Relaxed crystal structures

Ti4Ge3 (I-43d), relaxed in r2SCAN:
{"group": "I-43d", "cell": {"a": 7.693}, "sites": [["Ti", "16c", 0.0726, 0.0726, 0.0726], ["Ge", "12a", 0.375, 0, 0.25]]}

Th4Os3 (I-43d), relaxed in r2SCAN:
{"group": "I-43d", "cell": {"a": 8.849}, "sites": [["Th", "16c", 0.0573, 0.0573, 0.0573], ["Os", "12a", 0.375, 0, 0.25]]}

Th4Ge3 (I-43d), relaxed in r2SCAN:
{"group": "I-43d", "cell": {"a": 9.112}, "sites": [["Th", "16c", 0.0667, 0.0667, 0.0667], ["Ge", "12a", 0.375, 0, 0.25]]}

Hf4Ge3 (I-43d), relaxed in r2SCAN:
{"group": "I-43d", "cell": {"a": 8.106}, "sites": [["Hf", "16c", 0.0697, 0.0697, 0.0697], ["Ge", "12a", 0.375, 0, 0.25]]}

Nb4Ge3 (I-43d), relaxed in PBEsol:
{"group": "I-43d", "cell": {"a": 7.769}, "sites": [["Nb", "16c", 0.0772, 0.0772, 0.0772], ["Ge", "12a", 0.375, 0, 0.25]]}

Pa4Ge3 (I-43d), relaxed in PBEsol:
{"group": "I-43d", "cell": {"a": 8.558}, "sites": [["Pa", "16c", 0.0754, 0.0754, 0.0754], ["Ge", "12a", 0.375, 0, 0.25]]}

Ti4Ge3 (I-43d), relaxed in PBEsol:
{"group": "I-43d", "cell": {"a": 7.632}, "sites": [["Ti", "16c", 0.0727, 0.0727, 0.0727], ["Ge", "12a", 0.375, 0, 0.25]]}

Hf4Ga3 (I-43d), relaxed in r2SCAN:
{"group": "I-43d", "cell": {"a": 8.169}, "sites": [["Hf", "16c", 0.0702, 0.0702, 0.0702], ["Ga", "12a", 0.375, 0, 0.25]]}

Ru4Ge3 (I-43d), relaxed in r2SCAN:
{"group": "I-43d", "cell": {"a": 7.409}, "sites": [["Ru", "16c", 0.0685, 0.0685, 0.0685], ["Ge", "12a", 0.375, 0, 0.25]]}

Pt4Ge3 (I-43d), relaxed in r2SCAN:
{"group": "I-43d", "cell": {"a": 7.984}, "sites": [["Pt", "16c", 0.1297, 0.1297, 0.1297], ["Ge", "12a", 0.375, 0, 0.25]]}

Lu4Ge3 (I-43d), relaxed in r2SCAN:
{"group": "I-43d", "cell": {"a": 8.588}, "sites": [["Lu", "16c", 0.0664, 0.0664, 0.0664], ["Ge", "12a", 0.375, 0, 0.25]]}
